Relaxed structures: amorphous Al60Mg34Zr6 oxide

A learned potential made each cell by melting and quenching, and DFT then relaxed it at 0 K.

A cell of the glass, with its volume free (Al26Mg15O58Zr2), relaxed in r2SCAN+rVV10:
101
Lattice="10.4558 0 0 0 10.4558 0 0 0 10.4558" pbc="T T T"
O 1.527 2.013 0.073
Mg 3.85 4.259 0.074
Al 6.485 8.811 0.181
Zr 5.98 1.443 0.303
O 1.428 10.019 0.461
O 7.652 2.642 0.796
Mg 3.085 0.98 0.876
O 0.093 6.784 1.04
O 10.02 3.833 1.08
Mg 8.654 7.143 1.169
O 5.255 7.698 1.203
O 4.349 2.579 1.309
Al 3.553 7.201 1.27
O 5.684 10.163 1.316
O 7.784 5.411 1.443
Al 0.7 2.6 1.509
O 3.611 5.481 1.655
Al 8.416 3.813 1.852
Mg 5.814 5.724 1.88
O 7.566 8.579 2.034
Al 0.769 10.247 2.061
O 10.162 1.216 2.182
O 2.667 8.039 2.525
Al 5.767 8.75 2.639
Mg 0.909 7.208 2.737
O 10.288 8.933 2.686
O 2.289 0.24 2.808
O 1.813 2.914 2.78
Zr 3.743 3.649 3.064
O 5.595 4.372 3.269
O 8.335 3.031 3.431
Al 8.678 8.966 3.354
O 5.826 7.141 3.585
Al 9.161 1.476 3.673
Al 3.043 9.378 3.787
O 4.793 9.616 3.807
O 8.282 0.012 4.131
O 2.751 5.076 4.242
Mg 1.94 1.563 4.372
Mg 4.12 6.413 4.384
Mg 6.952 3.952 4.526
O 0.488 7.005 4.576
O 8.391 7.754 4.634
O 3.75 2.448 4.696
O 10.385 1.708 4.898
O 10.308 4.632 5.059
O 3.168 7.988 5.062
Al 9.444 6.278 5.226
Al 6.635 6.895 5.161
O 2.478 10.365 5.333
Al 1.602 4.729 5.471
O 7.807 5.474 5.458
Al 1.657 7.509 5.748
O 5.277 5.811 5.801
Mg 4.639 9.401 5.79
Al 10.207 3.072 5.943
O 6.378 2.868 5.968
Mg 7.893 9.531 5.952
Al 4.71 2.333 6.157
O 6.281 8.32 6.215
O 1.417 3.289 6.52
O 1.887 6.008 6.648
O 5.027 0.697 6.66
O 0.843 8.663 6.793
O 8.793 3.336 6.98
O 9.453 6.4 7.047
Al 2.008 10.02 6.981
O 8.168 0.615 7.098
Al 7.396 2.137 7.162
Al 8.32 5.052 7.348
O 4.17 3.541 7.424
Al 5.024 5.13 7.37
O 8.494 8.7 7.688
O 3.4 9.125 7.675
Al 10.08 7.929 7.914
O 6.719 5.607 8.027
O 1.656 0.864 8.085
Mg 6.89 7.713 8.052
Mg 2.336 2.78 8.226
O 3.916 6.25 8.256
Al 2.131 5.896 8.382
Mg 4.871 10.384 8.352
Al 8.667 10.295 8.666
O 6.945 2.366 8.848
Al 3.925 7.911 8.825
O 0.688 6.81 8.914
O 5.472 8.623 9.107
O 10.259 9.425 9.147
O 8.693 4.603 9.283
O 9.548 1.417 9.36
O 2.066 4.479 9.403
Al 0.713 0.623 9.589
O 4.328 1.084 9.715
Al 8.479 2.79 9.673
O 7.312 10.248 9.846
Al 7.166 5.503 9.919
O 7.52 7.298 10.018
Mg 0.17 5.229 10.241
O 2.874 7.639 10.18
Mg 0.975 8.189 10.326
O 5.634 4.926 10.412

A cell of the glass, with its volume free (Al26Mg14O59Zr3), relaxed in r2SCAN+rVV10:
102
Lattice="10.3963 0 0 0 10.3963 0 0 0 10.3963" pbc="T T T"
Al 5.827 3.516 0.107
O 3.193 8.292 0.124
Mg 0.395 1.788 0.226
O 7.262 2.321 0.167
O 8.826 6.521 0.292
O 5.918 7.12 0.504
Al 4.86 8.494 0.602
Zr 0.326 5.322 0.736
O 0.824 10.084 0.77
Al 3.024 2.367 0.954
O 3.512 0.648 1.082
O 8.556 9.59 1.084
O 4.525 3.175 1.251
Mg 1.568 8.259 1.325
O 6.652 4.541 1.424
Mg 8.432 3.403 1.547
Al 8.754 7.866 1.515
Mg 7.413 0.715 1.844
O 9.817 1.69 1.879
Al 6.296 6.181 1.956
O 1.883 3.033 2.183
O 1.508 6.16 2.23
Al 10.053 10.2 2.247
O 4.869 8.851 2.328
O 9.605 4.683 2.369
Al 4.233 0.086 2.514
O 10.243 8.252 2.468
O 7.76 6.958 2.641
O 7.568 2.439 2.931
Mg 5.755 3.116 2.851
O 5.63 0.992 3.043
Al 0.629 2.187 3.139
O 5.084 6.23 3.25
O 2.315 8.491 3.242
Mg 2.575 4.772 3.336
O 0.977 0.474 3.399
Al 8.685 5.648 3.48
O 8.675 10.39 3.568
Al 1.027 7.242 3.758
Zr 4.129 7.94 4.138
O 3.639 10.383 4.149
Al 8.382 1.631 4.208
O 7.349 4.938 4.302
O 4.527 3.889 4.372
O 9.997 6.348 4.446
O 9.897 2.516 4.527
Al 1.875 9.871 4.503
O 2.56 6.396 4.657
Al 5.525 0.591 4.804
Al 5.745 5.183 4.845
O 1.885 3.497 4.88
O 0.633 8.592 5.124
Mg 9.096 9.247 5.122
O 5.753 9.251 5.262
O 7.027 1.44 5.392
Al 3.48 3.037 5.555
O 5.16 6.65 5.727
Al 0.304 3.453 5.792
O 8.027 7.641 5.82
O 4.378 1.522 5.968
O 3.25 8.76 5.958
O 1.786 0.358 6.13
Al 9.326 6.449 6.092
O 9.388 4.636 6.188
Al 6.339 7.9 6.283
O 9.185 0.307 6.444
Mg 3.388 5.954 6.387
Al 3.455 0.084 6.579
O 6.206 4.35 6.58
Al 7.784 1.151 6.956
O 3.541 4 7.104
Al 7.907 4.386 7.114
Zr 1.49 8.352 7.082
O 0.753 2.826 7.325
O 10.308 7.07 7.381
Mg 0.37 0.904 7.464
O 7.986 2.752 7.772
O 2.638 6.903 7.789
Al 5.137 3.794 7.888
O 6.705 0.268 8.002
O 6.143 7.883 8.028
O 8.215 5.765 8.18
O 3.786 0.025 8.29
O 1.054 9.656 8.488
Mg 2.012 3.509 8.594
Al 6.983 9.147 8.885
Al 5.239 0.681 8.968
O 5.126 2.408 8.998
Al 9.433 6.962 8.987
O 8.58 8.529 8.973
O 9.587 1.108 9.203
O 5.578 4.784 9.253
Mg 6.655 6.35 9.257
Al 8.598 2.501 9.408
Mg 2.551 6.642 9.632
Mg 9.891 9.688 9.781
O 2.141 2.022 9.854
Mg 2.453 10.258 9.871
O 1.973 4.819 10.03
O 0.637 7.152 10.017
O 5.803 9.787 10.14
O 9.686 3.614 10.253

A cell of the glass, with its volume free (Al26Mg15O60Zr3), relaxed in r2SCAN+rVV10:
104
Lattice="10.4379 0 0 0 10.4379 0 0 0 10.4379" pbc="T T T"
O 0.646 1.56 0.206
Mg 1.917 0.012 0.335
O 5.501 1.739 0.376
O 3.544 6.751 0.411
Al 4.298 8.403 0.353
Mg 9.367 9.037 0.365
O 7.43 9.674 0.509
Al 9.498 2.135 0.744
Al 6.55 3.539 0.916
O 9.047 7.135 0.982
O 3.025 1.429 1.085
O 0.769 9.042 1.245
O 7.737 2.157 1.255
O 1.871 4.248 1.328
O 7.43 5.026 1.398
Mg 0.479 7.062 1.567
O 4.511 9.583 1.567
Al 4.542 0.881 1.659
Mg 1.548 2.409 1.862
O 5.079 3.991 1.923
O 9.412 0.267 2.011
Zr 3.376 5.406 2.039
Al 8.111 6.359 2.268
O 10.006 2.731 2.444
Mg 7.827 9.382 2.46
O 1.927 6.717 2.789
O 7.067 7.653 2.773
Al 0.258 9.712 2.887
O 4.955 1.536 3.235
O 4.383 6.769 3.183
Al 8.918 1.367 3.418
O 9.329 5.637 3.363
Al 4.897 3.259 3.523
O 9.61 8.517 3.577
O 1.965 2.219 3.689
Al 9.706 3.949 3.685
O 1.918 9.785 3.746
Al 5.779 7.512 3.867
O 7.602 0.178 3.975
O 3.484 4.276 3.961
Zr 2.867 7.946 4.175
Mg 5.713 0.275 4.444
O 10.264 0.553 4.44
O 8.438 2.84 4.364
O 4.961 8.931 4.503
Al 1.579 0.861 4.687
Mg 10.034 6.966 4.678
O 5.833 3.703 4.926
Al 2.226 3.439 5.004
O 0.506 4.093 4.974
O 6.358 6.472 5.118
O 1.37 7.287 5.323
Mg 8.925 9.617 5.256
Al 7.397 3.471 5.632
Mg 4.709 5.307 5.577
O 3.725 7.057 5.923
O 2.358 1.813 6.027
O 8.457 4.78 6.173
O 5.27 0.57 6.341
O 9.079 7.747 6.278
O 2.78 4.575 6.398
Mg 4.746 8.757 6.489
Al 10.166 4.354 6.576
Al 2.149 6.382 6.669
O 3.063 9.742 6.735
O 8.264 0.235 6.793
Zr 7.336 6.591 6.854
Al 3.637 1.096 7.085
O 7.022 2.664 7.234
O 0.454 5.809 7.219
Al 6.711 0.881 7.261
O 10.119 2.936 7.526
O 5.766 5.278 7.496
O 6.407 8.269 7.493
O 4.321 2.71 7.75
Al 9.941 7.294 7.853
O 0.479 0.096 8.04
Al 3.221 4.276 8.129
Al 2.012 9.636 8.135
Al 9.222 0.056 8.243
O 1.141 8.001 8.19
Al 5.784 3.673 8.315
O 3.034 6.154 8.314
O 8.574 6.293 8.51
Mg 1.009 1.928 8.584
O 2.799 0.859 8.727
Mg 8.602 3.087 8.656
O 6.427 0.192 8.848
O 8.846 8.872 8.89
O 1.954 3.577 9.102
Mg 4.888 6.171 9.229
Al 6.928 8.899 9.191
O 8.694 1.274 9.506
O 4.47 4.279 9.521
Al 2.166 7.165 9.51
O 7.016 3.766 9.596
O 2.862 8.877 9.709
Mg 3.711 2.319 9.872
O 5.692 7.832 9.9
O 0.887 6.209 10.237
O 9.718 3.839 10.282
Al 0.954 4.442 10.265
Mg 8.533 5.489 10.254
Al 7.081 0.92 10.426

A cell of the glass, with its volume free (Al26Mg15O58Zr2), relaxed in r2SCAN+rVV10:
101
Lattice="10.4075 0 0 0 10.4075 0 0 0 10.4075" pbc="T T T"
O 0.18 9.17 0.114
O 5.99 1.011 0.173
Mg 2.75 2.886 0.179
Al 7.942 6.697 0.556
O 4.071 5.816 0.664
O 1.564 4.401 0.808
Mg 4.349 7.88 0.846
Mg 5.676 4.248 0.959
Al 10.209 4.654 0.953
O 8.64 0.654 1.146
Mg 7.064 9.828 1.085
O 1.164 0.69 1.373
Al 8.331 2.378 1.406
O 9.42 6.138 1.413
O 8.079 8.21 1.412
O 4.129 3.03 1.515
O 6.677 5.861 1.464
Al 10.065 10.138 1.53
O 1.895 7.112 1.631
Al 2.641 5.52 1.688
Mg 5.45 1.564 2.14
O 6.855 2.988 2.144
O 9.634 3.413 2.147
O 4.091 0.093 2.267
O 5.161 7.951 2.624
Al 9.156 7.423 2.734
O 10.219 8.883 2.738
Mg 2.324 0.5 2.922
Al 6.234 6.64 3.006
O 6.61 10.319 3.114
Al 3.623 3.119 3.2
O 3.02 4.782 3.221
Al 1.324 7.798 3.196
Al 5.016 9.521 3.358
O 9.2 1.251 3.742
O 2.262 2.204 3.807
O 0.037 6.73 3.84
Al 9.559 2.947 3.917
O 7.724 7.114 3.857
Mg 6.374 3.748 4.007
O 1.837 9.403 4.043
O 4.972 2.445 4.058
O 5.403 5.539 4.108
O 2.756 7.123 4.078
Al 7.891 0.239 4.284
Al 3.678 5.719 4.677
O 8.149 3.599 4.839
O 0.355 3.693 4.969
O 4.432 9.431 5.033
Al 2.9 8.479 5.224
O 8.682 9.297 5.188
Mg 0.244 9.626 5.245
Al 1.952 3.077 5.291
Mg 10.265 5.581 5.372
Al 7.969 7.705 5.527
O 3.248 4.269 5.732
O 7.14 0.796 5.817
Mg 5.329 0.208 6.337
O 3.568 6.991 6.3
O 10.191 0.777 6.435
O 9.045 6.736 6.431
O 1.563 8.541 6.422
Al 7.707 3.388 6.507
O 6.586 7.773 6.582
O 2.415 2.048 6.691
O 6.045 3.945 6.665
Al 8.506 0.535 6.952
O 0.791 5.594 7.106
Al 4.939 7.648 7.12
Zr 4.261 3.201 7.323
Al 1.706 7.092 7.424
Al 1.003 1.408 7.559
O 8.487 4.555 7.636
O 8.156 2.138 7.752
O 4.887 9.293 7.775
O 5.141 1.49 7.909
Al 9.484 6.157 8.078
Mg 6.7 5.332 8.224
O 8.471 9.68 8.231
O 5.187 6.53 8.447
O 0.458 2.778 8.496
O 0.193 7.589 8.538
O 0.967 0.024 8.623
Mg 6.948 8.36 8.603
Mg 1.355 4.593 8.681
Al 9.245 3.376 8.802
Al 10.074 9.244 8.828
O 3.183 3.991 8.852
O 2.492 6.479 8.94
Mg 6.626 2.306 9.243
O 7.965 6.708 9.178
Al 4.027 5.546 9.324
O 5.631 4.083 9.35
Zr 4.596 10.366 9.522
O 10.014 4.945 9.552
O 2.981 1.197 9.763
O 8.259 3.049 10.197
Mg 1.459 7.623 10.228
O 5.829 8.806 10.244
O 2.993 9.052 10.248
Al 1.767 10.39 10.255

A cell of the glass, with its volume free (Al26Mg14O59Zr3), relaxed in r2SCAN+rVV10:
102
Lattice="10.5718 0 0 0 10.5718 0 0 0 10.5718" pbc="T T T"
Al 0.395 1.977 0.004
Al 1.806 8.53 0.01
Zr 4.913 8.503 0.039
O 8.851 6.521 0.153
O 5.814 10.362 0.308
Mg 7.03 6.403 0.531
O 4.549 2.815 0.575
O 10.154 3.494 0.627
O 3.162 9.611 0.741
O 2.219 5.146 0.925
Al 5.99 3.846 1.04
Al 10.015 7.315 1.225
O 10.23 0.968 1.312
O 7.049 2.441 1.343
Al 6.245 0.904 1.578
O 5.863 7.63 1.601
O 0.993 8.277 1.587
O 8.979 8.717 1.654
O 2.098 1.47 2.048
Mg 8.633 3.428 2.028
Al 3.18 0.09 2.139
Mg 0.672 4.425 2.051
O 7.266 4.942 2.142
Al 9.179 10.38 2.132
Mg 3.619 2.727 2.329
O 4.79 4.665 2.266
Al 3.187 5.38 2.367
O 10.167 6.04 2.476
O 7.455 0.082 2.588
O 4.745 0.901 2.643
Mg 7.232 8.568 2.64
O 3.226 6.986 3.003
Al 0.606 1.47 3.077
Al 1.854 8.078 3.067
O 2.372 4.06 3.226
O 10.175 3.03 3.431
Al 6.095 4.998 3.463
O 2.649 9.614 3.458
O 10.084 0.118 3.651
Al 9.848 6.597 4.123
O 6.21 3.461 4.244
O 8.485 7.717 4.245
Mg 4.521 7.801 4.25
O 6.039 8.999 4.265
Mg 5.809 0.375 4.393
O 0.883 7.376 4.356
O 1.627 1.47 4.583
O 5.72 6.221 4.682
Mg 2.214 3.478 5.103
Al 9.862 3.557 5.166
O 9.851 5.29 5.261
Al 7.388 8.563 5.306
Al 9.801 10.32 5.337
Zr 2.374 10.382 5.471
O 4.275 0.468 5.633
O 3.204 8.294 5.739
O 8.084 10.132 5.689
O 8.447 2.806 5.849
Al 6.788 3.331 5.826
Al 1.907 7.071 5.781
O 2.285 5.352 5.919
O 0.589 9.407 5.938
O 3.725 3.279 6.324
O 0.592 3.264 6.378
Al 5.908 6.244 6.448
O 6.201 1.818 6.555
O 9.958 0.875 6.691
Al 4.381 1.755 6.828
O 6.866 7.716 6.764
O 6.583 4.69 6.975
Mg 0.616 5.159 7.172
O 2.113 0.905 7.255
Al 3.44 4.771 7.331
O 4.411 6.283 7.302
Zr 8.113 1.276 7.414
O 1.357 7.227 7.44
Al 0.638 1.851 7.46
Mg 0.324 8.839 7.817
Mg 3.416 7.868 7.87
O 9.172 8.062 8.327
Al 7.465 8.436 8.317
O 7.346 10.216 8.314
O 9.685 5.137 8.387
O 4.317 1.484 8.592
Al 6.258 4.057 8.642
O 2.112 4.802 8.579
O 7.482 2.749 8.697
O 4.506 4.008 8.678
O 4.289 9.387 8.728
O 10.168 2.007 8.925
Mg 2.756 0.22 9.039
Mg 5.649 0.2 9.013
Al 9.668 6.628 9.214
O 1.273 9.587 9.317
Mg 9.122 3.673 9.463
O 6.464 7.709 9.541
Al 3.647 2.794 9.654
O 2.065 2.019 9.913
Al 2.052 5.891 9.935
O 3.141 7.331 9.997
O 0.623 6.987 10.124
O 6.561 4.75 10.2

A cell of the glass, with its volume free (Al26Mg15O58Zr2), relaxed in r2SCAN+rVV10:
101
Lattice="10.3677 0 0 0 10.3677 0 0 0 10.3677" pbc="T T T"
O 5.926 2.225 0
Al 9.373 3.454 0.044
Zr 7.513 5.824 0.1
O 0.136 4.759 0.384
Al 8.589 0.339 0.541
Al 3.482 0.619 0.479
O 5.542 4.829 0.469
Mg 5.41 8.828 0.819
O 1.803 0.364 0.852
O 8.04 3.854 1.147
O 0.708 7.235 1.091
O 9.819 9.546 1.108
Al 2.502 6.982 1.181
Al 6.934 2.526 1.442
O 3.526 8.326 1.439
O 3.66 3.694 1.479
O 8.312 7.023 1.587
O 7.647 0.98 1.86
O 4.39 0.585 1.999
Al 0.453 5.42 2.008
Al 5.172 4.649 2.243
Al 0.79 10.283 2.159
Al 9.775 7.944 2.279
O 2.193 5.806 2.461
O 5.837 3.026 2.709
O 6.023 8.74 2.745
O 0.749 3.827 2.877
Al 2.627 4.019 2.906
O 6.365 5.829 2.86
Al 7.205 7.408 3.017
Mg 4.089 9.178 3.092
Al 4.558 1.858 3.233
O 0.85 8.864 3.215
Mg 7.191 10.195 3.33
O 10.123 6.42 3.403
O 8.576 8.716 3.406
O 0.361 1.03 3.459
O 3.002 2.484 3.731
O 4.172 4.818 3.713
Al 10.218 2.68 3.842
Mg 1.504 7.239 4.15
O 8.541 2.638 4.205
O 3.608 7.658 4.398
O 5.551 1.216 4.608
Mg 9.968 9.797 4.624
Mg 6.321 5.288 4.742
O 3.366 10.332 4.699
Al 3.66 5.955 4.898
O 7.366 7.066 4.966
Mg 2.076 1.415 5.061
O 1.982 5.529 5.151
Mg 9.311 6.496 5.194
O 7.888 10.29 5.222
O 0.666 2.908 5.537
Zr 7.329 1.911 5.629
Al 3.202 8.877 5.621
Al 7.869 8.622 5.804
O 6.826 3.914 6.038
O 9.582 8.279 6.044
O 4.901 5.814 6.079
O 1.722 8.193 6.066
O 0.57 0.266 6.195
Al 4.562 0.857 6.163
Al 1.026 4.561 6.212
O 9.79 5.211 6.585
O 3.308 2.035 6.668
Al 0.052 1.788 6.891
O 4.271 9.513 6.898
O 8.752 2.176 7.079
O 5.936 1.374 7.199
Al 0.599 8.98 7.212
Mg 8.318 4.096 7.266
Mg 5.376 4.283 7.283
Mg 5.713 7.138 7.276
O 7.072 8.521 7.362
O 1.915 4.617 7.745
O 1.041 2.206 8.248
Al 2.731 2.866 8.186
O 3.918 7.279 8.252
O 6.248 5.647 8.453
Al 2.447 6.174 8.505
O 0.983 7.095 8.462
Al 3.553 9.068 8.479
O 9.743 9.5 8.529
O 1.882 9.552 8.571
O 4.122 4.066 8.71
Mg 10.037 5.718 8.722
Al 8.136 8.724 8.744
Mg 6.021 0.782 9.046
O 8.624 4.405 9.097
O 8.74 7.165 9.343
Mg 0.841 0.732 9.498
Al 4.864 6.039 9.627
O 3.308 1.988 9.722
O 4.482 9.928 9.73
Mg 0.205 8.234 9.865
O 7.401 9.914 9.852
O 3.094 6.054 10.17
O 9.564 1.698 10.332
Al 4.474 3.3 10.303
O 5.981 7.253 10.327
